Relaxed structures: Fm-3m NaF(100) on P41212 SiO2(001)

5 cells of NaF(100) on 2 of SiO2(001), with [031] along [110]; the film is strained by −2.5% and −2.5% in the plane and +1.1% along its normal. The learned potential PET-MAD placed the film on the substrate, for up to three pairs of terminations. DFT then relaxed up to 6 Å on each side of the interface, with the rest of the substrate held and the rest of the film rigid, and the same atoms of each slab alone.

The strained slab of Fm-3m NaF(100) alone (40 F and 40 Na atoms), relaxed in r2SCAN+rVV10:
80
Lattice="4.9536 4.9536 0 -4.9536 4.9536 0 0 0 30.24" pbc="T T F"
F 0.68 3.203 7.038
F 3.652 4.194 7.037
F -3.283 5.184 7.037
F -0.311 6.176 7.038
F 2.661 7.166 7.037
Na -0.311 1.221 7.052
Na -1.301 4.194 7.054
Na 1.669 5.185 7.054
Na -2.292 7.167 7.054
Na 0.679 8.157 7.054
F -0.311 1.222 9.359
Na 0.68 3.203 9.357
F -1.302 4.194 9.36
Na 3.652 4.194 9.353
Na -3.283 5.185 9.355
F 1.671 5.185 9.359
Na -0.311 6.176 9.356
F -2.292 7.167 9.359
Na 2.662 7.166 9.354
F 0.68 8.157 9.359
Na -0.311 1.222 11.67
F 0.68 3.204 11.67
Na -1.302 4.195 11.671
F 3.652 4.195 11.67
F -3.283 5.186 11.67
Na 1.671 5.186 11.671
F -0.311 6.176 11.67
Na -2.292 7.167 11.67
F 2.662 7.167 11.67
Na 0.68 8.158 11.669
F -0.311 1.223 13.98
Na 0.68 3.205 13.98
F -1.302 4.195 13.98
Na 3.652 4.195 13.98
Na -3.283 5.186 13.98
F 1.671 5.186 13.98
Na -0.311 6.177 13.98
F -2.292 7.168 13.98
Na 2.661 7.168 13.98
F 0.68 8.158 13.98
Na -0.311 1.223 16.277
F 0.68 3.205 16.277
Na -1.302 4.195 16.277
F 3.652 4.195 16.277
F -3.283 5.186 16.277
Na 1.671 5.186 16.277
F -0.311 6.177 16.277
Na -2.292 7.168 16.277
F 2.661 7.168 16.277
Na 0.68 8.158 16.277
F -0.311 1.223 18.574
Na 0.68 3.205 18.574
F -1.302 4.195 18.574
Na 3.652 4.195 18.574
Na -3.283 5.186 18.574
F 1.671 5.186 18.574
Na -0.311 6.177 18.574
F -2.292 7.168 18.574
Na 2.661 7.168 18.574
F 0.68 8.158 18.574
Na -0.308 1.229 20.889
F 0.684 3.212 20.88
Na -1.298 4.201 20.889
F 3.656 4.202 20.88
F -3.279 5.193 20.88
Na 1.674 5.192 20.889
F -0.307 6.184 20.88
Na -2.289 7.173 20.889
F 2.665 7.174 20.88
Na 0.683 8.164 20.889
F -0.313 1.224 23.221
Na 0.677 3.204 23.18
F -1.303 4.196 23.221
Na 3.65 4.195 23.18
Na -3.285 5.186 23.18
F 1.669 5.187 23.221
Na -0.313 6.177 23.18
F -2.294 7.168 23.221
Na 2.659 7.167 23.18
F 0.678 8.159 23.221

The interface (40 F, 40 Na, 44 O and 22 Si atoms), relaxed in r2SCAN+rVV10:
146
Lattice="4.9536 4.9536 0 -4.9536 4.9536 0 0 0 50.4" pbc="T T F"
O -0.788 1.311 6.729
O -0.788 6.264 6.729
Si 0.475 0.944 7.474
Si 0.475 5.897 7.474
O -3.851 4.433 7.641
O 1.103 4.433 7.641
O 1.343 1.916 8.409
O 1.343 6.87 8.409
Si -3.424 3.457 8.86
Si 1.529 3.457 8.86
O -1.89 3.669 9.297
O 3.064 3.669 9.297
O 0.587 3.775 10.139
O 0.587 8.728 10.139
Si -0.954 3.99 10.572
Si -0.954 8.944 10.572
O -1.163 5.53 11.01
O 3.791 5.529 11.01
O -1.302 3.046 11.83
O -1.302 7.999 11.83
Si -1.513 1.513 12.28
Si -1.513 6.466 12.28
O -3.046 6.256 12.73
O 1.908 6.256 12.73
O -0.569 1.174 13.544
O -0.569 6.128 13.544
Si 0.964 0.964 13.993
Si 0.964 5.918 13.993
O -3.779 4.385 14.443
O 1.174 4.385 14.443
O 1.302 1.908 15.257
O 1.303 6.862 15.257
Si -3.441 3.441 15.707
Si 1.513 3.441 15.707
O -1.908 3.651 16.157
O 3.046 3.651 16.157
O 0.569 3.779 16.971
O 0.569 8.733 16.971
Si -0.964 3.989 17.421
Si 3.989 3.989 17.421
O -1.174 5.523 17.871
O 3.779 5.523 17.871
O -1.302 3.046 18.685
O -1.302 7.999 18.685
Si -1.513 1.513 19.135
Si -1.513 6.466 19.135
O -3.063 6.221 19.493
O 1.922 6.258 19.653
O -0.542 1.227 20.402
O -0.589 6.094 20.394
Si -3.953 5.934 20.803
Si 0.934 5.917 20.892
O -3.82 4.396 21.274
O 1.177 4.404 21.381
O 1.549 1.913 21.999
O 1.138 6.886 22.166
Si -3.457 3.461 22.536
Si 1.538 3.41 22.6
O -1.9 3.545 22.885
O 3.002 3.771 23.188
O -0.852 1.216 23.584
O 0.5 3.467 23.823
O 0.585 8.87 23.823
Si -0.991 2.816 24.043
Si 4.093 4.631 23.976
O -1.561 2.941 25.48
F 3.788 4.501 25.562
Na 1.23 8.029 26.418
Na -0.358 1.462 27.108
F -3.449 5.121 27.31
F -0.316 6.351 27.262
Na -1.301 4.154 27.372
Na -2.346 7.011 27.391
F 0.825 3.265 27.51
Na 1.52 5.265 27.545
F 2.637 7.023 27.79
F -1.284 4.25 29.714
Na -3.32 5.145 29.676
Na -0.275 6.226 29.737
F -2.276 7.176 29.673
F -0.321 1.202 29.788
Na 0.661 3.171 29.788
F 1.681 5.14 29.812
Na 3.674 4.197 29.945
Na 2.642 7.194 29.897
F 0.653 8.172 29.944
Na -0.298 1.217 32.124
F 0.68 3.201 32.099
Na -1.3 4.209 32.09
F -3.276 5.191 32.101
Na 1.655 5.19 32.133
F -0.315 6.181 32.108
Na -2.294 7.155 32.098
F 3.635 4.194 32.166
F 2.677 7.167 32.151
Na 0.685 8.164 32.166
F -0.311 1.224 34.437
Na 0.68 3.205 34.437
F -1.301 4.196 34.437
Na 3.652 4.196 34.437
Na -3.283 5.187 34.437
F 1.671 5.187 34.437
Na -0.311 6.177 34.437
F -2.292 7.168 34.437
Na 2.662 7.168 34.437
F 0.68 8.159 34.437
Na -0.311 1.224 36.735
F 0.68 3.205 36.735
Na -1.301 4.196 36.735
F 3.652 4.196 36.735
F -3.283 5.187 36.735
Na 1.671 5.187 36.735
F -0.311 6.177 36.735
Na -2.292 7.168 36.735
F 2.662 7.168 36.735
Na 0.68 8.159 36.735
F -0.311 1.224 39.032
Na 0.68 3.205 39.032
F -1.301 4.196 39.032
Na 3.652 4.196 39.032
Na -3.283 5.187 39.032
F 1.671 5.187 39.032
Na -0.311 6.177 39.032
F -2.292 7.168 39.032
Na 2.662 7.168 39.032
F 0.68 8.159 39.032
Na -0.307 1.229 41.346
F 0.684 3.212 41.338
Na -1.298 4.201 41.346
F 3.656 4.203 41.338
F -3.279 5.194 41.338
Na 1.674 5.192 41.346
F -0.307 6.184 41.338
Na -2.289 7.174 41.346
F 2.666 7.175 41.338
Na 0.684 8.164 41.346
Na 0.678 3.205 43.638
Na 3.65 4.196 43.638
Na -3.285 5.187 43.638
Na -0.313 6.177 43.638
Na 2.659 7.168 43.638
F -0.312 1.224 43.679
F -1.303 4.197 43.679
F 1.669 5.187 43.679
F -2.294 7.169 43.679
F 0.678 8.159 43.679
